Relaxed structures from a DFT study of these cases:
- a Si vacancy with added 2 H near the interface of Si3N4 on Si(001)
- a Si vacancy near the interface of Si3N4 on Si(001)

They can include metastable forms and reference structures, such as a clean host or a free molecule. Learned potentials proposed many of the starting structures, and made any amorphous part.

A periodic cell (H20N72Si162, charge -1, net moment 1 μB), relaxed in HSE06:
254
Lattice="11.5491 0 0 0 11.5491 0 0.5542 0.4135 28.1478" pbc="T T T"
N 6.872 3.534 0.034
Si 6.561 8.946 0.03
N 11.416 5.011 0.103
N 6.556 10.632 0.123
H 0.1 5.984 0.254
N 4.046 3.944 0.461
N 4.159 0.226 0.574
Si 9.712 0.456 0.794
Si 9.931 4.556 0.98
Si 9.719 8.473 0.96
Si 2.493 3.466 1.138
Si 5.645 3.806 1.209
Si 2.552 11.526 1.237
Si 2.825 7.735 1.34
Si 5.647 11.415 1.409
Si 5.216 7.841 1.552
Si 9.967 2.372 2.212
Si 2.134 5.669 2.335
Si 9.779 6.398 2.366
Si 5.889 5.814 2.502
Si 9.636 10.211 2.474
Si 5.992 1.924 2.571
Si 2.175 9.65 2.581
Si 2.273 1.817 2.701
Si 5.719 9.687 2.93
Si 8.036 2.179 3.717
Si 0.195 6.07 3.687
Si 0.205 2.168 3.779
Si 7.878 6.064 3.758
Si 0.106 9.901 3.758
Si 3.971 5.786 3.879
Si 7.829 9.866 3.945
Si 4.15 1.948 4.054
Si 3.846 9.754 4.223
Si 0.186 4.132 5.101
Si 7.932 4.1 5.108
Si 0.179 7.941 5.123
Si 0.17 0.246 5.18
Si 7.895 0.291 5.213
Si 7.854 7.9 5.224
Si 4.05 3.948 5.298
Si 3.954 7.714 5.309
Si 4.009 0.144 5.493
Si 9.832 4.094 6.507
Si 9.816 7.874 6.519
Si 9.813 0.211 6.579
Si 2.064 4.058 6.558
Si 6.025 4.058 6.554
Si 2.026 7.867 6.602
Si 5.935 7.858 6.587
Si 2.012 0.227 6.679
Si 6.019 0.21 6.677
Si 9.815 2.184 7.895
Si 9.817 5.989 7.928
Si 9.812 9.786 7.897
Si 2.038 2.18 7.976
Si 5.983 2.173 7.97
Si 2.056 5.96 7.957
Si 5.971 5.959 7.956
Si 2.068 9.79 7.959
Si 5.977 9.777 7.959
Si 4.01 2.186 9.279
Si 7.919 2.187 9.299
Si 11.681 2.189 9.332
Si 4.011 5.992 9.285
Si 7.892 5.995 9.307
Si 11.712 5.98 9.336
Si 4.022 9.801 9.287
Si 7.911 9.756 9.294
Si 11.698 9.765 9.309
Si 7.924 0.195 10.543
Si 4.019 0.214 10.572
Si 11.69 0.191 10.571
Si 4.001 4.098 10.669
Si 7.891 4.108 10.697
Si 11.711 4.103 10.727
Si 4.018 7.889 10.697
Si 7.875 7.874 10.734
Si 11.73 7.875 10.745
Si 5.993 0.227 11.845
Si 2.067 0.218 11.887
Si 5.927 4.156 12.018
Si 9.8 11.688 11.95
Si 9.798 4.092 12.09
Si 2.105 4.154 12.073
Si 9.798 7.799 12.106
Si 2.125 7.91 12.125
Si 5.921 7.906 12.101
Si 2.007 2.126 13.228
Si 6.025 2.138 13.178
Si 9.805 2.071 13.264
Si 9.794 9.777 13.343
Si 5.945 9.957 13.304
Si 2.108 9.948 13.355
Si 5.867 5.994 13.528
Si 9.805 5.925 13.605
Si 2.164 6.011 13.573
H 4.896 2.07 14.135
H 3.138 2.074 14.183
Si 7.881 2.015 14.534
Si 11.697 2.027 14.595
Si 4.046 10.383 14.649
Si 7.86 9.759 14.67
Si 11.711 9.792 14.698
Si 7.79 5.843 14.907
Si 11.79 5.92 14.977
Si 4.034 6.045 15.069
Si 4.114 8.414 15.887
Si 7.837 11.718 15.944
Si 11.65 11.719 16.017
Si 7.837 3.728 16.092
Si 11.764 3.779 16.12
Si 7.763 7.871 16.124
Si 11.847 7.981 16.227
Si 4.015 0.652 16.336
Si 3.998 3.126 16.66
H 9.618 9.801 17.138
Si 9.695 0.68 17.287
Si 9.802 3.158 17.273
Si 9.741 8.306 17.285
Si 5.884 8.524 17.432
Si 2.369 8.676 17.382
Si 6.038 11.666 17.465
Si 1.972 11.758 17.454
Si 6.189 3.073 17.706
Si 1.816 3.167 17.799
N 6.1 10.083 18.208
N 2.087 10.209 18.28
N 1.486 1.542 18.549
N 2.769 7.411 18.523
N 6.441 1.45 18.552
H 6.32 6.572 18.646
N 5.634 7.322 18.668
N 9.806 3.968 18.885
H 11.592 7.158 18.869
H 6.851 10.029 18.903
N 6.663 4.268 18.955
N 1.348 4.441 18.965
N 4.028 5.062 19.434
Si 4.174 6.793 19.371
Si 9.906 11.136 19.416
Si 1.363 7.306 19.515
N 11.114 9.873 19.458
Si 9.813 8.692 19.602
Si 8.236 4.035 19.694
Si 11.333 4.199 19.77
Si 1.229 10.116 19.804
Si 0.703 1.302 20.111
N 8.725 10.038 20.105
Si 5.375 4.253 20.178
Si 2.486 4.859 20.25
N 10.601 0.799 20.349
Si 6.469 1.652 20.275
N 1.622 8.692 20.547
H 9.987 1.578 20.56
N 7.843 2.617 20.681
N 5.124 2.658 20.709
N 0.461 2.874 20.688
N 1.757 6.301 20.793
N 1.564 11.488 20.85
H 4.007 10.213 20.9
N 9.309 7.749 20.993
N 8.4 5.046 21.098
H 6.124 8.633 21.084
N 4.163 7.146 21.161
N 10.96 5.05 21.273
Si 2.583 7.688 21.514
N 6.017 0.541 21.558
H 6.527 5.75 21.574
Si 8.355 9.198 21.595
N 5.788 5.064 21.654
Si 9.609 6.14 21.685
N 3.097 4.348 21.808
N 6.63 9.201 21.76
N 3.999 10.387 21.904
Si 8.303 3.605 22.029
Si 11.248 3.485 22.064
Si 4.888 1.769 22.168
Si 4.294 5.676 22.188
Si 2.652 11.453 22.237
Si 5.711 10.553 22.315
N 3.173 1.553 22.373
N 9.784 2.797 22.426
H 11.604 8.705 22.44
Si 2.509 3.089 22.835
H 11.023 11.574 22.809
N 11.316 7.949 23.047
N 2.421 8.061 23.105
N 0.828 3.039 23.23
N 8.98 9.538 23.225
N 9.292 6.414 23.422
N 7.989 3.81 23.741
N 5.442 2.015 23.827
Si 9.826 8.082 23.819
N 2.101 10.828 23.815
N 10.896 11.529 23.819
N 8.228 0.941 23.879
Si 9.104 2.416 23.933
N 4.233 5.929 23.9
Si 1.115 7.415 23.927
N 6.064 10.803 24.023
N 1.374 5.776 24.097
Si 9.236 11.075 24.18
H 4.433 7.915 24.255
Si 2.669 9.236 24.305
Si 6.591 0.866 24.45
N 3.089 3.511 24.375
H 0.618 5.26 24.534
Si 8.403 5.328 24.49
Si 2.844 5.186 24.736
N 4.299 8.817 24.702
Si 11.989 2.737 24.849
Si 0.806 11.535 24.773
N 7.05 6.292 24.9
Si 5.5 5.63 25.011
N 10.283 2.511 25.097
Si 4.472 2.781 25.071
N 1.405 8.426 25.316
Si 5.559 9.757 25.301
N 1.299 1.479 25.539
N 10.102 8.398 25.546
N 5.237 4.132 25.788
N 11.956 4.08 25.908
N 8.811 10.828 25.857
N 9.132 4.898 26.024
N 11.898 10.71 26.145
N 6.579 0.996 26.194
Si 11.665 9.036 26.25
N 3.932 1.717 26.317
Si 10.317 3.729 26.264
N 6.985 8.831 26.29
Si 6.769 7.065 26.449
Si 8.824 9.218 26.351
N 2.821 5.329 26.48
N 4.759 10.562 26.541
N 5.193 6.51 26.56
Si 2.315 1.71 26.941
Si 5.044 0.621 27.004
H 4.029 10.034 26.996
Si 8.005 11.929 27.032
Si 4.445 5.055 27.063
Si 1.43 4.567 27.159
H 10.264 3.26 27.65
Si 8.591 5.089 27.687
N 7.785 6.582 27.702
Si 12 11.073 27.821
N 9.034 1.322 27.9
N 2.075 3.178 27.937
N 11.602 9.249 28.018
N 2.038 11.883 28
H 7.763 2.981 28.126
H 8.379 7.317 28.074
H 3 8.338 28.059
N 8.843 8.994 28.059

A periodic cell (H20N72Si162, charge -2), relaxed in HSE06:
254
Lattice="11.5491 0 0 0 11.5491 0 0.5542 0.4135 28.1478" pbc="T T T"
N 6.871 3.537 0.032
Si 6.56 8.945 0.031
N 11.414 5.011 0.094
N 6.553 10.632 0.118
H 0.112 5.977 0.263
N 4.046 3.945 0.457
N 4.159 0.224 0.57
Si 9.711 0.455 0.794
Si 9.932 4.558 0.981
Si 9.718 8.47 0.962
Si 2.493 3.471 1.137
Si 5.645 3.81 1.21
Si 2.552 11.528 1.238
Si 2.826 7.742 1.344
Si 5.647 11.418 1.408
Si 5.217 7.845 1.557
Si 9.968 2.375 2.212
Si 2.137 5.675 2.338
Si 9.781 6.399 2.367
Si 5.891 5.818 2.505
Si 9.637 10.212 2.474
Si 5.991 1.93 2.571
Si 2.177 9.658 2.587
Si 2.275 1.822 2.7
Si 5.722 9.693 2.932
Si 8.035 2.188 3.716
Si 0.199 6.079 3.691
Si 0.208 2.179 3.779
Si 7.879 6.071 3.762
Si 0.108 9.911 3.763
Si 3.973 5.794 3.885
Si 7.832 9.876 3.95
Si 4.15 1.957 4.055
Si 3.85 9.763 4.229
Si 0.19 4.141 5.105
Si 7.933 4.108 5.113
Si 0.183 7.95 5.13
Si 0.172 0.26 5.183
Si 7.896 0.305 5.215
Si 7.858 7.909 5.228
Si 4.053 3.956 5.304
Si 3.959 7.724 5.317
Si 4.012 0.156 5.497
Si 9.834 4.106 6.51
Si 9.82 7.887 6.526
Si 9.815 0.236 6.58
Si 2.067 4.069 6.565
Si 6.027 4.067 6.562
Si 2.031 7.878 6.613
Si 5.941 7.869 6.595
Si 2.015 0.242 6.683
Si 6.022 0.227 6.683
Si 9.811 2.205 7.908
Si 9.817 5.997 7.934
Si 9.81 9.812 7.889
Si 2.044 2.192 7.986
Si 5.985 2.187 7.984
Si 2.065 5.968 7.97
Si 5.979 5.969 7.965
Si 2.076 9.808 7.966
Si 5.985 9.793 7.962
Si 4.013 2.201 9.298
Si 7.919 2.21 9.321
Si 11.684 2.212 9.34
Si 4.023 5.996 9.3
Si 7.898 5.993 9.321
Si 11.714 5.99 9.341
Si 4.033 9.828 9.295
Si 7.92 9.792 9.295
Si 11.694 9.793 9.3
Si 4.052 0.233 10.597
Si 7.9 0.221 10.569
Si 11.688 0.212 10.575
Si 4.031 4.108 10.699
Si 7.858 4.118 10.74
Si 11.72 4.119 10.749
Si 4.029 7.909 10.691
Si 7.888 7.899 10.708
Si 11.724 7.902 10.726
Si 2.073 0.251 11.877
Si 6 0.36 11.918
Si 9.795 11.711 11.951
Si 5.919 4.082 12.109
Si 9.794 4.089 12.095
Si 2.125 4.18 12.091
Si 9.799 7.809 12.098
Si 2.115 7.935 12.095
Si 5.948 7.93 12.075
Si 2.049 2.143 13.246
Si 9.777 2.076 13.292
Si 9.79 9.788 13.335
Si 2.102 9.97 13.332
Si 5.964 9.995 13.259
Si 5.705 2.137 13.424
Si 5.847 6.032 13.497
Si 9.803 5.93 13.599
Si 2.199 6.072 13.562
H 3.267 2.057 14.105
Si 7.774 2.019 14.463
Si 11.71 2.025 14.585
Si 4.057 10.408 14.598
Si 7.853 9.77 14.661
Si 11.712 9.793 14.685
Si 7.77 5.848 14.882
Si 11.808 5.93 14.952
Si 4.051 6.207 15.065
H 3.962 3.703 15.567
Si 4.118 8.489 15.86
Si 7.835 11.743 15.916
Si 11.655 11.715 16.01
Si 7.842 3.711 16.051
Si 11.771 3.782 16.105
Si 7.76 7.869 16.104
Si 11.848 7.977 16.214
Si 4.021 0.528 16.347
Si 3.997 2.867 16.788
H 9.616 9.797 17.155
Si 9.693 0.676 17.27
Si 9.802 3.154 17.254
Si 9.735 8.299 17.27
Si 5.887 8.519 17.418
Si 2.368 8.668 17.369
Si 6.065 11.625 17.467
Si 1.964 11.717 17.46
Si 6.232 3.04 17.693
Si 1.788 3.129 17.801
N 6.138 10.057 18.228
N 2.067 10.179 18.299
N 2.765 7.403 18.518
N 6.455 1.425 18.552
N 1.472 1.51 18.556
H 6.293 6.536 18.583
N 5.63 7.304 18.648
N 9.804 3.957 18.881
N 6.665 4.245 18.949
H 11.588 7.143 18.864
H 6.911 9.995 18.897
N 1.347 4.412 18.967
N 4.027 5.047 19.429
Si 4.172 6.78 19.352
Si 9.894 11.126 19.403
Si 1.36 7.294 19.507
N 11.1 9.861 19.469
Si 9.801 8.678 19.589
Si 8.238 4.021 19.689
Si 11.327 4.183 19.766
Si 1.212 10.095 19.811
Si 0.686 1.28 20.114
N 8.711 10.024 20.097
Si 5.375 4.238 20.165
Si 2.486 4.844 20.241
Si 6.469 1.637 20.27
N 10.584 0.78 20.356
H 9.973 1.564 20.552
N 1.605 8.671 20.557
N 5.119 2.642 20.699
N 7.839 2.606 20.684
N 0.448 2.854 20.688
N 1.755 6.283 20.783
H 4 10.191 20.901
N 1.548 11.469 20.86
N 9.305 7.74 20.993
N 8.397 5.036 21.094
H 6.126 8.635 21.069
N 4.16 7.131 21.152
N 10.957 5.038 21.271
Si 2.578 7.668 21.508
N 6.015 0.531 21.558
N 5.787 5.047 21.645
H 6.523 5.735 21.56
Si 8.352 9.189 21.587
Si 9.605 6.131 21.679
N 3.095 4.335 21.803
N 6.626 9.188 21.762
N 3.996 10.377 21.903
Si 8.297 3.598 22.027
Si 11.243 3.475 22.062
Si 4.885 1.758 22.161
Si 4.294 5.664 22.175
Si 2.646 11.441 22.233
Si 5.708 10.543 22.311
N 3.17 1.541 22.37
N 9.779 2.794 22.43
H 11.602 8.676 22.412
Si 2.505 3.078 22.83
H 11.021 11.566 22.807
N 11.316 7.943 23.048
N 2.422 8.048 23.102
N 0.824 3.031 23.229
N 8.977 9.532 23.222
N 9.29 6.407 23.419
N 7.984 3.804 23.741
N 5.44 2.008 23.821
Si 9.824 8.076 23.814
N 2.101 10.818 23.816
N 10.894 11.523 23.817
N 8.226 0.935 23.877
Si 9.1 2.411 23.934
N 4.234 5.918 23.891
Si 1.114 7.407 23.925
N 6.061 10.795 24.021
N 1.373 5.767 24.093
H 4.436 7.911 24.247
Si 9.234 11.069 24.176
Si 2.668 9.226 24.301
Si 6.588 0.859 24.444
N 3.087 3.503 24.37
H 0.619 5.25 24.53
Si 8.402 5.323 24.488
Si 2.845 5.178 24.729
N 4.298 8.809 24.699
Si 11.985 2.73 24.846
Si 0.805 11.528 24.771
N 7.049 6.287 24.896
Si 5.499 5.625 25.005
N 10.279 2.504 25.097
Si 4.471 2.775 25.065
N 1.403 8.418 25.314
Si 5.557 9.751 25.299
N 1.298 1.473 25.537
N 10.1 8.393 25.543
N 5.236 4.127 25.782
N 11.953 4.073 25.905
N 8.809 10.823 25.853
N 9.132 4.894 26.021
N 11.899 10.704 26.144
N 6.577 0.992 26.188
Si 11.664 9.03 26.248
N 3.931 1.711 26.312
Si 10.315 3.724 26.264
N 6.982 8.827 26.286
Si 8.822 9.213 26.349
Si 6.767 7.062 26.445
N 2.821 5.324 26.472
N 4.756 10.557 26.537
N 5.191 6.506 26.553
Si 2.315 1.707 26.939
Si 5.044 0.616 27.002
H 4.032 10.027 26.999
Si 8.004 11.926 27.029
Si 4.444 5.051 27.058
Si 1.429 4.563 27.154
H 10.263 3.258 27.65
Si 8.593 5.088 27.686
N 7.786 6.581 27.696
Si 11.999 11.07 27.82
N 9.035 1.318 27.895
N 2.077 3.176 27.932
N 11.601 9.246 28.016
N 2.038 11.88 27.999
H 7.76 2.983 28.126
H 8.374 7.317 28.073
H 3.003 8.348 28.062
N 8.841 8.992 28.057

A periodic cell (H20N72Si162, charge -2), relaxed in HSE06:
254
Lattice="11.5491 0 0 0 11.5491 0 0.5542 0.4135 28.1478" pbc="T T T"
N 6.872 3.536 0.032
Si 6.561 8.945 0.026
N 11.415 5.012 0.097
N 6.557 10.631 0.121
H 0.105 5.982 0.255
N 4.046 3.945 0.456
N 4.16 0.226 0.571
Si 9.711 0.456 0.792
Si 9.931 4.559 0.977
Si 9.718 8.473 0.957
Si 2.493 3.47 1.135
Si 5.645 3.808 1.206
Si 2.552 11.528 1.235
Si 2.826 7.739 1.341
Si 5.647 11.415 1.406
Si 5.217 7.844 1.552
Si 9.967 2.375 2.211
Si 2.135 5.672 2.336
Si 9.78 6.399 2.365
Si 5.889 5.816 2.501
Si 9.636 10.212 2.472
Si 5.991 1.928 2.569
Si 2.175 9.655 2.582
Si 2.274 1.821 2.699
Si 5.72 9.69 2.929
Si 8.034 2.184 3.716
Si 0.196 6.075 3.688
Si 0.206 2.174 3.778
Si 7.878 6.068 3.759
Si 0.106 9.906 3.76
Si 3.972 5.79 3.881
Si 7.83 9.87 3.946
Si 4.149 1.953 4.053
Si 3.847 9.759 4.225
Si 0.187 4.137 5.103
Si 7.933 4.105 5.111
Si 0.179 7.946 5.126
Si 0.17 0.253 5.181
Si 7.894 0.297 5.213
Si 7.854 7.904 5.226
Si 4.051 3.953 5.301
Si 3.955 7.72 5.312
Si 4.009 0.15 5.494
Si 9.833 4.102 6.51
Si 9.816 7.881 6.522
Si 9.812 0.221 6.579
Si 2.065 4.064 6.562
Si 6.025 4.065 6.559
Si 2.027 7.872 6.606
Si 5.936 7.864 6.592
Si 2.013 0.233 6.683
Si 6.019 0.217 6.68
Si 9.815 2.194 7.9
Si 9.818 5.995 7.934
Si 9.811 9.799 7.893
Si 2.039 2.186 7.982
Si 5.983 2.18 7.976
Si 2.057 5.966 7.965
Si 5.972 5.966 7.963
Si 2.069 9.797 7.963
Si 5.978 9.784 7.964
Si 4.011 2.195 9.288
Si 7.92 2.199 9.307
Si 11.682 2.2 9.34
Si 4.013 6 9.294
Si 7.894 6.004 9.314
Si 11.713 5.989 9.344
Si 4.023 9.808 9.295
Si 7.915 9.768 9.295
Si 11.694 9.774 9.307
Si 4.018 0.222 10.579
Si 7.922 0.205 10.55
Si 11.69 0.198 10.573
Si 4.003 4.106 10.682
Si 7.886 4.119 10.711
Si 11.719 4.112 10.741
Si 4.019 7.898 10.709
Si 7.875 7.888 10.736
Si 11.733 7.89 10.748
Si 2.063 0.228 11.893
Si 5.993 0.241 11.855
Si 5.925 4.181 12.039
Si 9.801 11.694 11.955
Si 9.8 4.097 12.097
Si 2.112 4.176 12.093
Si 9.799 7.8 12.108
Si 2.124 7.918 12.136
Si 5.926 7.915 12.11
Si 2.019 2.137 13.233
Si 6.015 2.155 13.189
Si 9.807 2.074 13.273
Si 9.796 9.778 13.345
Si 5.935 9.97 13.311
Si 2.123 9.961 13.364
Si 9.807 5.928 13.614
Si 2.201 6.038 13.594
Si 5.835 6.023 13.55
H 3.146 2.096 14.195
H 4.897 2.116 14.164
Si 7.878 2.015 14.538
Si 11.706 2.031 14.599
Si 7.858 9.761 14.667
Si 11.717 9.793 14.696
Si 4.05 10.45 14.671
Si 7.779 5.837 14.902
Si 11.806 5.917 14.974
Si 4.036 6.092 15.149
Si 4.119 8.47 15.852
Si 7.831 11.713 15.948
Si 11.658 11.717 16.018
Si 7.819 3.722 16.101
Si 11.783 3.776 16.131
Si 7.759 7.866 16.117
Si 11.858 7.977 16.223
Si 4.021 0.656 16.376
Si 3.995 3.099 16.549
H 9.62 9.797 17.145
Si 9.696 0.682 17.278
Si 9.802 3.16 17.258
Si 9.742 8.3 17.272
Si 5.875 8.526 17.421
Si 2.387 8.683 17.374
Si 6.036 11.642 17.481
Si 1.979 11.745 17.462
Si 6.142 3.045 17.694
Si 1.861 3.144 17.794
N 6.118 10.064 18.228
N 2.083 10.198 18.294
N 2.773 7.416 18.522
N 6.456 1.425 18.562
N 1.475 1.522 18.554
H 6.295 6.541 18.587
N 5.635 7.311 18.653
N 9.806 3.958 18.881
N 6.657 4.25 18.947
H 11.592 7.154 18.867
H 6.885 10.004 18.904
N 1.355 4.424 18.964
N 4.03 5.062 19.439
Si 4.177 6.79 19.359
Si 9.901 11.133 19.406
Si 1.365 7.304 19.508
N 11.108 9.869 19.462
Si 9.811 8.685 19.59
Si 8.231 4.023 19.681
Si 11.336 4.188 19.758
Si 1.222 10.108 19.806
Si 0.693 1.29 20.106
N 8.719 10.03 20.097
Si 5.377 4.245 20.166
Si 2.486 4.854 20.24
Si 6.472 1.642 20.271
N 10.59 0.787 20.358
H 9.976 1.572 20.546
N 1.612 8.685 20.555
N 7.842 2.611 20.683
N 5.127 2.651 20.711
N 0.453 2.862 20.686
N 1.759 6.296 20.787
H 4.001 10.192 20.905
N 1.552 11.479 20.859
N 9.311 7.746 20.992
N 8.398 5.042 21.088
H 6.126 8.635 21.075
N 4.166 7.145 21.158
N 10.96 5.045 21.266
Si 2.583 7.68 21.508
N 6.02 0.537 21.564
N 5.789 5.055 21.65
H 6.523 5.746 21.561
Si 8.355 9.194 21.585
Si 9.607 6.133 21.672
N 3.093 4.345 21.806
N 6.629 9.195 21.76
N 3.998 10.382 21.906
Si 8.299 3.605 22.022
Si 11.246 3.483 22.056
Si 4.889 1.765 22.163
Si 4.295 5.671 22.175
Si 2.649 11.45 22.231
Si 5.71 10.55 22.311
N 3.173 1.548 22.375
N 9.782 2.802 22.429
H 11.605 8.684 22.41
Si 2.507 3.085 22.828
H 11.022 11.575 22.806
N 11.319 7.954 23.049
N 2.424 8.056 23.102
N 0.825 3.038 23.227
N 8.977 9.537 23.222
N 9.291 6.412 23.415
N 7.984 3.81 23.738
N 5.441 2.012 23.827
Si 9.824 8.081 23.809
N 2.102 10.825 23.817
N 10.895 11.528 23.817
N 8.227 0.941 23.879
Si 9.1 2.418 23.93
N 4.233 5.924 23.893
Si 1.116 7.414 23.923
N 6.063 10.799 24.023
N 1.374 5.775 24.094
Si 9.235 11.074 24.175
H 4.434 7.914 24.251
Si 2.669 9.233 24.299
Si 6.589 0.863 24.445
N 3.086 3.507 24.371
H 0.616 5.256 24.523
Si 8.403 5.328 24.482
Si 2.844 5.183 24.728
N 4.297 8.813 24.703
Si 11.986 2.735 24.843
Si 0.806 11.533 24.769
N 7.049 6.291 24.896
Si 5.499 5.628 25.004
N 10.279 2.509 25.096
Si 4.47 2.779 25.065
N 1.405 8.423 25.314
Si 5.557 9.755 25.298
N 1.296 1.477 25.538
N 10.101 8.395 25.541
N 5.236 4.13 25.784
N 11.954 4.077 25.905
N 8.811 10.826 25.854
N 9.132 4.899 26.019
N 11.898 10.708 26.142
N 6.578 0.994 26.191
Si 11.665 9.034 26.244
N 3.931 1.716 26.314
Si 10.315 3.728 26.259
N 6.984 8.829 26.288
Si 8.824 9.216 26.346
Si 6.768 7.063 26.444
N 2.821 5.327 26.474
N 4.759 10.56 26.541
N 5.192 6.509 26.555
Si 2.314 1.71 26.937
Si 5.043 0.62 27.001
H 4.026 10.033 26.993
Si 8.004 11.928 27.028
Si 4.444 5.054 27.057
Si 1.429 4.566 27.153
H 10.26 3.262 27.647
Si 8.591 5.089 27.682
N 7.783 6.581 27.698
Si 11.999 11.072 27.817
N 9.033 1.32 27.898
N 2.075 3.178 27.933
N 11.602 9.248 28.015
N 2.037 11.883 27.998
H 7.762 2.982 28.124
H 8.377 7.317 28.07
H 3.001 8.342 28.06
N 8.843 8.993 28.055
